Relaxed structures from a DFT study of the aqueous equilibrium [B(OH)4]⁻ + C2H4O2 ⇌ [B(C2H3O2)(OH)3]⁻ + H2O; ligand, in any protonation state: acetate

They can include metastable forms and fragments. Learned potentials proposed many of the starting structures.

A dissolved species (1 B, 2 C, 6 H and 5 O atoms, charge -1, singlet), relaxed in B3LYP-D4 in a continuum of water:
14
pbc="F F F"
B -1.258 -0.842 -0.184
O 1.294 -0.596 1.124
C 0.955 0.301 0.34
C 1.816 1.515 0.088
O -0.159 0.285 -0.339
H 2.074 1.565 -0.981
H 1.248 2.426 0.33
H 2.733 1.477 0.689
O -2.197 -0.611 -1.263
O -1.901 -0.668 1.108
O -0.626 -2.142 -0.291
H -1.776 -0.737 -2.124
H -2.323 0.2 1.173
H 0.12 -2.174 0.328

A dissolved species (1 B, 2 C, 6 H and 5 O atoms, charge -1, singlet), relaxed in B3LYP-D4 in a continuum of water:
14
pbc="F F F"
B 0.805 -1.023 -0.822
O 0.147 1.678 -0.214
C -0.386 0.798 0.476
C -1.328 1.123 1.608
O -0.177 -0.476 0.296
H -0.872 0.801 2.558
H -2.267 0.56 1.489
H -1.537 2.199 1.649
O 2.155 -0.597 -0.492
O 0.304 -0.566 -2.113
O 0.763 -2.461 -0.726
H 2.227 0.366 -0.545
H 0.249 0.401 -2.123
H -0.084 -2.803 -1.041

A dissolved species (1 B, 2 C, 6 H and 5 O atoms, charge -1, singlet), relaxed in B3LYP-D4 in a continuum of water:
14
pbc="F F F"
B 0.794 1.025 0.622
O -1.786 -0.097 0.042
C -0.781 -0.698 -0.355
C -0.867 -2.008 -1.098
O 0.44 -0.269 -0.175
H -1.911 -2.286 -1.284
H -0.376 -2.794 -0.503
H -0.322 -1.932 -2.052
O 2.2 1.292 0.376
O 0.575 0.658 2.019
O -0.018 2.139 0.149
H -0.95 1.874 0.183
H 2.332 1.661 -0.508
H 0.672 1.437 2.584

A dissolved species (1 B, 2 C, 6 H and 5 O atoms, charge -1, singlet), relaxed in B3LYP-D4 in a continuum of water:
14
pbc="F F F"
B 0.797 0.955 0.7
O -1.67 -0.481 0.547
C -0.864 -0.603 -0.382
C -1.129 -1.495 -1.569
O 0.284 0.02 -0.434
H -2.108 -1.981 -1.482
H -0.339 -2.259 -1.637
H -1.088 -0.9 -2.494
O -0.199 1.962 1.022
O 1.973 1.553 0.082
O 1.096 0.151 1.885
H 1.78 -0.505 1.689
H -1.005 1.524 1.334
H 2.471 2.058 0.739

A dissolved species with 12 outer waters (1 B, 2 C, 30 H and 17 O atoms, charge -1, singlet), relaxed in B3LYP-D4 in a continuum of water:
50
pbc="F F F"
B -0.163 -0.667 0.888
O -0.765 1.797 2.262
C -1.297 0.754 2.663
C -2.258 0.733 3.823
O -1.071 -0.413 2.133
H -1.805 0.163 4.651
H -3.183 0.213 3.535
H -2.485 1.751 4.162
O 1.206 -0.264 1.169
O -0.762 0.029 -0.263
O -0.188 -2.097 0.702
H 1.39 0.687 0.984
H -0.673 1.004 -0.255
H -1.101 -2.446 0.621
O 0.689 -0.524 -2.486
H 0.083 -0.333 -1.72
H 1.532 -0.746 -2.031
O -2.841 -3.028 0.431
H -3.14 -2.191 -0.003
H -2.917 -3.708 -0.255
O 1.448 -3.644 -0.854
H 1.02 -3.583 -1.736
H 0.851 -3.11 -0.271
O 1.54 1.883 -3.464
H 1.755 1.789 -4.404
H 1.145 1.013 -3.2
O 0.176 -3.09 -3.325
H 0.27 -2.133 -3.088
H -0.775 -3.269 -3.273
O 2.874 -1.231 -0.796
H 2.588 -2.167 -0.897
H 2.324 -0.91 -0.037
O 1.971 2.295 0.447
H 1.148 2.566 -0.018
H 2.592 2.034 -0.272
O -3.371 -0.547 -0.607
H -2.413 -0.289 -0.523
H -3.556 -0.531 -1.558
O 3.613 1.393 -1.642
H 3.475 0.439 -1.475
H 2.972 1.608 -2.358
O 1.907 -0.67 3.775
H 2.845 -0.907 3.768
H 1.674 -0.535 2.822
O -1.825 4.118 1.318
H -2.793 4.08 1.283
H -1.556 3.324 1.836
O -0.502 2.813 -0.718
H -1.044 3.389 -0.129
H -0.604 3.161 -1.617
